Relaxed structures: P4/mmm Ba2Nb5O9(001) on P-3m1 Ti2O(0001)

5 cells of Ba2Nb5O9(001) on 12 of Ti2O(0001), with [110] along [11-20]; the film is strained by +4.0% and +0.0% in the plane and −1.1% along its normal. The learned potential PET-MAD placed the film on the substrate, for up to three pairs of terminations. DFT then relaxed up to 6 Å on each side of the interface, with the rest of the substrate held and the rest of the film rigid, and the same atoms of each slab alone.

The interface (10 Ba, 25 Nb, 81 O and 72 Ti atoms), relaxed in r2SCAN+rVV10:
188
Lattice="5.8963 0 0 -2.9481 15.3189 0 0 0 38.4" pbc="T T F"
O 2.947 0.003 6.738
O 5.895 0.003 6.738
O 1.473 2.556 6.738
O 4.421 2.556 6.738
O -0.001 5.109 6.738
O 2.947 5.109 6.738
O 1.473 7.662 6.738
O 4.421 7.662 6.738
O -0.001 10.216 6.738
O 2.947 10.216 6.738
O -1.475 12.769 6.738
O 1.473 12.769 6.738
Ti -0.001 1.705 7.625
Ti 2.947 1.705 7.625
Ti 1.473 4.258 7.625
Ti 4.421 4.258 7.625
Ti -0.001 6.811 7.625
Ti 2.947 6.811 7.625
Ti -1.475 9.364 7.625
Ti 1.473 9.364 7.625
Ti -0.001 11.918 7.625
Ti 2.947 11.918 7.625
Ti -1.475 14.471 7.625
Ti 1.473 14.471 7.625
Ti 1.474 0.85 9.973
Ti 4.423 0.85 9.973
Ti 0 3.403 9.973
Ti 2.949 3.403 9.973
Ti 1.474 5.956 9.973
Ti 4.423 5.956 9.973
Ti 0 8.509 9.973
Ti 2.949 8.509 9.973
Ti -1.474 11.062 9.973
Ti 1.474 11.062 9.973
Ti 0 13.615 9.973
Ti 2.949 13.615 9.973
O 0 0 11.236
O 2.948 0 11.236
O 1.474 2.553 11.236
O 4.422 2.553 11.236
O 0 5.106 11.236
O 2.948 5.106 11.236
O -1.474 7.659 11.236
O 1.474 7.659 11.236
O 0 10.213 11.236
O 2.948 10.213 11.236
O -1.474 12.766 11.236
O 1.474 12.766 11.236
Ti 0 1.702 12.533
Ti 2.948 1.702 12.533
Ti 1.474 4.255 12.533
Ti 4.422 4.255 12.533
Ti 0 6.808 12.533
Ti 2.948 6.808 12.533
Ti -1.474 9.362 12.533
Ti 1.474 9.362 12.533
Ti 0 11.915 12.533
Ti 2.948 11.915 12.533
Ti -1.474 14.468 12.533
Ti 1.474 14.468 12.533
Ti -1.474 11.068 14.729
Ti 1.474 11.068 14.727
Ti -0.002 13.637 14.742
Ti 2.949 13.636 14.742
Ti 1.474 0.861 14.772
Ti 4.422 0.86 14.773
Ti 0.001 3.401 14.787
Ti 2.947 3.401 14.787
Ti 1.474 5.946 14.78
Ti 4.422 5.941 14.775
Ti 0.005 8.496 14.751
Ti 2.942 8.496 14.751
O 4.422 7.618 16.034
O 0.023 10.211 15.986
O 2.925 10.212 15.986
O -1.474 12.756 15.999
O 1.474 12.796 16.007
O 2.952 -0.001 16.062
O 5.893 -0.001 16.062
O 1.474 2.558 16.093
O 4.422 2.567 16.094
O 0.006 5.113 16.099
O 2.941 5.113 16.099
O 1.474 7.673 16.063
Ti -1.474 9.346 17.19
Ti 0.051 11.921 17.275
Ti 2.897 11.921 17.276
Ti -1.474 14.401 17.324
Ti -0.013 1.698 17.384
Ti 2.962 1.698 17.384
Ti 1.474 4.28 17.436
Ti 4.422 4.304 17.417
Ti 0.012 6.853 17.391
Ti 2.937 6.853 17.392
Ti 1.474 9.435 17.378
Ti 1.474 14.486 17.393
Ti -1.474 11.044 19.101
Ti 1.473 0.543 19.51
Ti -0.001 3.235 19.629
Ti 2.946 3.235 19.629
Ti 4.424 6.149 19.619
Ti -0.025 8.714 19.605
Ti 2.973 8.714 19.606
Ti -0.01 13.477 19.6
Ti 2.957 13.479 19.6
Ti 1.475 6.029 19.66
Ti 4.422 0.686 19.762
Ti 1.475 11.272 19.915
O -2.923 15.311 21.245
O -0.026 15.314 21.248
Nb -1.474 10.713 21.438
O 0.005 6.134 21.511
O 2.94 6.134 21.511
O 0.111 12.202 21.497
O 2.834 12.201 21.497
O -0.002 3.151 21.645
O 2.947 3.151 21.646
O -0.005 9.174 21.594
O 2.952 9.174 21.595
Nb 1.473 1.712 21.685
Nb 1.472 13.811 21.735
Nb 4.42 4.606 21.751
Nb 1.473 7.683 21.757
Nb 2.965 0.018 23.602
Nb 5.877 0.018 23.602
O 4.421 1.565 23.631
O 1.473 10.758 23.628
O -1.475 13.807 23.558
Nb -0.004 3.103 23.749
Nb 2.95 3.103 23.749
O 1.473 4.636 23.695
Nb -0.001 6.168 23.685
Nb 2.947 6.168 23.685
O -1.475 7.697 23.66
Nb 0.004 9.225 23.7
Nb 2.942 9.227 23.7
Nb 0.007 12.289 23.669
Nb 2.94 12.289 23.669
Nb 1.473 1.56 25.614
Nb 4.421 4.626 25.648
Nb 1.473 7.693 25.628
Nb -1.476 10.759 25.623
Nb 1.472 13.813 25.583
O 0 0.016 25.686
O 2.946 0.017 25.686
O -0.002 3.087 25.82
O 2.947 3.087 25.82
O -0.002 6.169 25.769
O 2.948 6.17 25.77
O -0.002 9.232 25.787
O 2.948 9.231 25.787
O -0.001 12.288 25.753
O 2.947 12.289 25.753
Ba 4.425 1.57 27.616
Ba 1.477 4.633 27.616
Ba -1.471 7.697 27.616
Ba 1.477 10.761 27.616
Ba -1.471 13.825 27.616
O 1.468 1.557 27.768
O 4.416 4.621 27.768
O 1.468 7.685 27.768
O -1.48 10.748 27.768
O 1.468 13.812 27.768
O -0.003 0.027 29.74
O 2.952 0.033 29.74
Nb 1.476 1.564 29.731
O 0.003 3.097 29.74
O 2.945 3.091 29.74
Nb 4.424 4.628 29.731
O -0.003 6.155 29.74
O 2.952 6.16 29.74
Nb 1.476 7.691 29.731
O 0.003 9.224 29.74
O 2.945 9.219 29.74
Nb -1.472 10.755 29.731
O -0.003 12.282 29.74
O 2.952 12.288 29.74
Nb 1.476 13.819 29.731
Ba 4.431 1.568 31.497
Ba 1.482 4.632 31.497
Ba -1.466 7.695 31.497
Ba 1.482 10.759 31.497
Ba -1.466 13.823 31.497
O 1.461 1.552 31.679
O 4.41 4.616 31.679
O 1.461 7.68 31.679
O -1.487 10.744 31.679
O 1.461 13.808 31.679

The strained slab of P4/mmm Ba2Nb5O9(001) alone (10 Ba, 25 Nb and 45 O atoms), relaxed in r2SCAN+rVV10:
80
Lattice="5.8963 0 0 -2.9481 15.3189 0 0 0 24" pbc="T T F"
O -0.001 0.068 6.98
O 2.95 0.069 6.979
O 0.001 3.133 6.979
O 2.948 3.131 6.98
O 0.001 6.194 6.98
O 2.949 6.196 6.979
O 0.002 9.261 6.98
O 2.947 9.259 6.98
O 0.001 12.322 6.98
O 2.948 12.323 6.98
Nb 1.474 1.602 7.085
Nb 4.423 4.669 7.085
Nb 1.474 7.731 7.086
Nb -1.474 10.795 7.084
Nb 1.474 13.859 7.086
Nb 0.001 0.072 9.01
Nb 2.949 0.067 9.009
Nb 0.002 3.129 9.009
Nb 2.948 3.135 9.01
Nb -0.001 6.197 9.01
Nb 2.952 6.191 9.009
Nb 0.001 9.258 9.009
Nb 2.949 9.264 9.01
Nb -0.002 12.324 9.01
Nb 2.952 12.318 9.009
O 4.423 1.6 9.081
O 1.475 4.663 9.081
O -1.474 7.727 9.081
O 1.474 10.791 9.081
O -1.474 13.855 9.081
Nb 1.474 1.599 11.009
Nb 4.422 4.663 11.009
Nb 1.474 7.727 11.008
Nb -1.474 10.791 11.009
Nb 1.474 13.855 11.008
O 0 0.067 11.148
O 2.949 0.069 11.148
O 0.001 3.133 11.148
O 2.949 3.131 11.149
O 0.001 6.194 11.148
O 2.949 6.196 11.148
O 0.001 9.26 11.148
O 2.949 9.258 11.148
O 0.001 12.322 11.148
O 2.949 12.324 11.148
Ba 4.425 1.606 12.977
Ba 1.477 4.67 12.977
Ba -1.471 7.733 12.977
Ba 1.477 10.797 12.977
Ba -1.471 13.861 12.977
O 1.469 1.593 13.129
O 4.417 4.657 13.129
O 1.469 7.721 13.129
O -1.48 10.784 13.129
O 1.469 13.848 13.129
O -0.003 0.063 15.102
O 2.952 0.069 15.102
Nb 1.476 1.6 15.092
O 0.004 3.133 15.102
O 2.945 3.127 15.102
Nb 4.424 4.663 15.092
O -0.003 6.191 15.102
O 2.952 6.196 15.102
Nb 1.476 7.727 15.092
O 0.004 9.26 15.102
O 2.945 9.255 15.102
Nb -1.472 10.791 15.092
O -0.003 12.318 15.102
O 2.952 12.324 15.102
Nb 1.476 13.855 15.092
Ba 4.431 1.604 16.859
Ba 1.483 4.668 16.859
Ba -1.465 7.731 16.859
Ba 1.483 10.795 16.859
Ba -1.465 13.859 16.859
O 1.462 1.588 17.041
O 4.41 4.652 17.041
O 1.462 7.716 17.041
O -1.486 10.78 17.041
O 1.462 13.844 17.041

The interface (10 Ba, 25 Nb, 81 O and 72 Ti atoms), relaxed in r2SCAN+rVV10:
188
Lattice="5.8963 0 0 -2.9481 15.3189 0 0 0 40.32" pbc="T T F"
Ti 0 1.705 7.359
Ti 2.948 1.705 7.359
Ti 1.474 4.258 7.359
Ti 4.422 4.258 7.359
Ti 0 6.811 7.359
Ti 2.948 6.811 7.359
Ti -1.474 9.364 7.359
Ti 1.474 9.364 7.359
Ti 0 11.918 7.359
Ti 2.948 11.918 7.359
Ti -1.474 14.471 7.359
Ti 1.474 14.471 7.359
Ti 1.472 0.853 9.581
Ti 4.42 0.853 9.581
Ti -0.002 3.407 9.581
Ti 2.946 3.407 9.581
Ti 1.472 5.96 9.581
Ti 4.42 5.96 9.581
Ti -0.002 8.513 9.581
Ti 2.946 8.513 9.581
Ti -1.476 11.066 9.581
Ti 1.472 11.066 9.581
Ti -0.002 13.619 9.581
Ti 2.946 13.619 9.581
O 2.945 0.004 10.854
O 5.894 0.004 10.854
O 1.471 2.557 10.854
O 4.42 2.557 10.854
O -0.003 5.11 10.854
O 2.945 5.11 10.854
O 1.471 7.663 10.854
O 4.42 7.663 10.854
O -0.003 10.217 10.854
O 2.945 10.217 10.854
O -1.477 12.77 10.854
O 1.471 12.77 10.854
Ti -0.003 1.703 12.155
Ti 2.945 1.703 12.155
Ti 1.471 4.256 12.155
Ti 4.419 4.256 12.155
Ti -0.003 6.809 12.155
Ti 2.945 6.809 12.155
Ti -1.477 9.362 12.155
Ti 1.471 9.362 12.155
Ti -0.003 11.915 12.155
Ti 2.945 11.915 12.155
Ti -1.477 14.468 12.155
Ti 1.471 14.468 12.155
Ti 1.474 0.851 14.379
Ti 4.422 0.851 14.379
Ti 0 3.404 14.379
Ti 2.948 3.404 14.379
Ti 1.474 5.957 14.379
Ti 4.422 5.957 14.379
Ti 0 8.511 14.379
Ti 2.948 8.511 14.379
Ti -1.474 11.064 14.379
Ti 1.474 11.064 14.379
Ti 0 13.617 14.379
Ti 2.948 13.617 14.379
O 0.003 0.01 15.639
O 2.946 0.006 15.637
O 4.423 2.554 15.645
O -0.004 10.205 15.643
O 2.954 10.206 15.644
O -1.474 12.773 15.641
O 1.476 12.756 15.634
O 1.475 2.571 15.651
O -0.001 5.108 15.656
O 2.95 5.106 15.656
O 1.476 7.649 15.653
O 4.422 7.65 15.655
Ti 0.016 1.716 16.935
Ti 2.939 1.707 16.926
Ti 4.426 4.243 16.948
Ti -1.473 9.356 16.945
Ti 1.476 9.354 16.92
Ti -0.006 11.91 16.914
Ti 2.96 11.913 16.921
Ti -1.475 14.49 16.932
Ti 1.478 14.46 16.891
Ti 1.472 4.276 16.968
Ti 0.006 6.802 16.964
Ti 2.945 6.797 16.963
Ti 4.426 0.84 19.109
Ti 2.971 3.395 19.227
Ti 4.42 5.922 19.203
Ti 2.963 8.501 19.239
Ti 1.48 11.082 19.199
Ti 0.012 13.622 19.201
Ti 2.943 13.617 19.233
Ti -0.02 3.406 19.289
Ti -0.008 8.514 19.26
Ti -1.466 11.042 19.267
Ti 1.488 0.85 19.366
Ti 1.483 5.981 19.389
O 1.466 12.777 20.141
O 5.867 0 20.23
O 4.417 2.473 20.199
O 4.425 7.633 20.228
O 0.049 10.237 20.24
O 2.928 10.225 20.234
O -1.465 12.779 20.208
O 0.06 15.31 20.218
O 1.48 2.571 20.287
O 0.006 5.109 20.332
O 2.959 5.077 20.308
O 1.472 7.735 20.276
Ba 4.595 0.758 22.497
Ba 1.647 9.746 22.541
Ba 1.718 3.846 22.583
Ba -1.199 6.68 22.634
Ba -1.213 12.889 22.758
O 1.714 0.243 22.98
O 4.67 3.385 22.971
O 1.695 6.434 22.985
O -1.207 9.371 22.988
O 1.718 12.45 22.995
Nb 1.7 0.653 24.791
O 0.273 1.936 24.832
O 3.118 1.954 24.821
Nb 4.665 3.695 24.807
O 3.252 5.017 24.84
Nb 1.725 6.756 24.828
Nb -1.241 9.788 24.803
O 0.169 11.103 24.837
O 3.253 11.102 24.836
Nb 1.723 12.87 24.801
O 0.306 14.169 24.84
O 3.147 14.159 24.846
O 0.193 4.997 24.852
O 0.301 8.045 24.885
O 3.138 8.056 24.872
O 1.716 0.335 26.755
O 4.658 3.389 26.77
O 1.721 6.438 26.782
O -1.232 9.511 26.775
O 1.717 12.558 26.766
Ba 4.659 0.481 26.887
Ba 1.717 3.549 26.9
Ba -1.228 6.613 26.906
Ba 1.713 9.683 26.89
Ba -1.229 12.73 26.9
O 0.242 1.929 28.753
O 3.19 1.926 28.754
O 0.242 4.99 28.754
O 3.19 4.992 28.753
O 0.242 8.056 28.753
O 3.19 8.054 28.754
O 0.242 11.117 28.754
O 3.19 11.12 28.753
O -2.706 14.181 28.754
O 0.242 14.184 28.753
Nb 1.717 0.395 28.887
Nb 4.665 3.459 28.887
Nb 1.717 6.523 28.887
Nb -1.231 9.586 28.887
Nb 1.717 12.65 28.887
O 4.663 0.393 30.812
O 1.715 3.457 30.812
O -1.233 6.521 30.812
O 1.715 9.585 30.812
O -1.233 12.648 30.812
Nb 0.246 1.923 30.903
Nb 3.19 1.93 30.905
Nb 0.241 4.994 30.905
Nb 3.194 4.986 30.903
Nb 0.246 8.05 30.903
Nb 3.19 8.057 30.905
Nb 0.241 11.121 30.905
Nb 3.194 11.114 30.903
Nb -2.707 14.185 30.905
Nb 0.246 14.178 30.903
Nb 1.721 0.402 32.819
Nb 4.669 3.466 32.819
Nb 1.721 6.53 32.819
Nb -1.227 9.594 32.819
Nb 1.721 12.657 32.819
O 0.244 1.93 32.941
O 3.189 1.927 32.942
O 0.241 4.99 32.942
O 3.192 4.994 32.941
O 0.244 8.058 32.941
O 3.189 8.054 32.942
O 0.241 11.118 32.942
O 3.192 11.122 32.941
O -2.708 14.182 32.942
O 0.244 14.185 32.941

The strained slab of P4/mmm Ba2Nb5O9(001) alone (10 Ba, 25 Nb and 45 O atoms), relaxed in r2SCAN+rVV10:
80
Lattice="5.8963 0 0 -2.9481 15.3189 0 0 0 24" pbc="T T F"
O 1.724 0.387 6.974
O 4.674 3.455 6.974
O 1.725 6.521 6.974
O -1.223 9.578 6.974
O 1.723 12.653 6.974
Ba 4.681 0.409 7.131
Ba 1.732 3.476 7.131
Ba -1.216 6.541 7.131
Ba 1.733 9.6 7.131
Ba -1.213 12.672 7.131
Nb 1.731 0.406 8.908
O 0.258 1.935 8.894
O 3.2 1.933 8.893
Nb 4.679 3.47 8.907
O 0.253 4.997 8.894
O 3.206 4.998 8.895
Nb 1.731 6.533 8.908
O 0.258 8.062 8.896
O 3.2 8.06 8.895
Nb -1.217 9.598 8.907
O 0.253 11.124 8.892
O 3.206 11.127 8.892
Nb 1.732 12.66 8.907
O -2.695 14.188 8.896
O 0.258 14.191 8.897
O 1.728 0.4 10.868
O 4.676 3.462 10.867
O 1.728 6.526 10.868
O -1.221 9.591 10.867
O 1.728 12.653 10.867
Ba 4.679 0.399 11.044
Ba 1.731 3.463 11.045
Ba -1.218 6.526 11.044
Ba 1.731 9.59 11.044
Ba -1.217 12.654 11.044
O 0.256 1.932 12.858
O 3.204 1.93 12.859
O 0.256 4.993 12.859
O 3.204 4.996 12.858
O 0.256 8.06 12.858
O 3.204 8.057 12.859
O 0.256 11.121 12.859
O 3.204 11.123 12.858
O -2.693 14.185 12.859
O 0.256 14.187 12.858
Nb 1.73 0.399 12.992
Nb 4.679 3.462 12.992
Nb 1.73 6.526 12.992
Nb -1.218 9.59 12.992
Nb 1.73 12.654 12.992
O 4.677 0.397 14.917
O 1.729 3.461 14.917
O -1.219 6.524 14.917
O 1.729 9.588 14.917
O -1.219 12.652 14.917
Nb 0.259 1.926 15.008
Nb 3.203 1.934 15.01
Nb 0.255 4.997 15.01
Nb 3.208 4.99 15.008
Nb 0.259 8.054 15.008
Nb 3.203 8.061 15.01
Nb 0.255 11.125 15.01
Nb 3.208 11.118 15.008
Nb -2.693 14.189 15.01
Nb 0.259 14.181 15.008
Nb 1.734 0.406 16.924
Nb 4.682 3.47 16.924
Nb 1.734 6.534 16.924
Nb -1.214 9.597 16.924
Nb 1.734 12.661 16.924
O 0.257 1.934 17.046
O 3.202 1.93 17.047
O 0.254 4.994 17.047
O 3.205 4.998 17.046
O 0.257 8.061 17.046
O 3.202 8.058 17.047
O 0.254 11.122 17.047
O 3.205 11.125 17.046
O -2.694 14.185 17.047
O 0.257 14.189 17.046
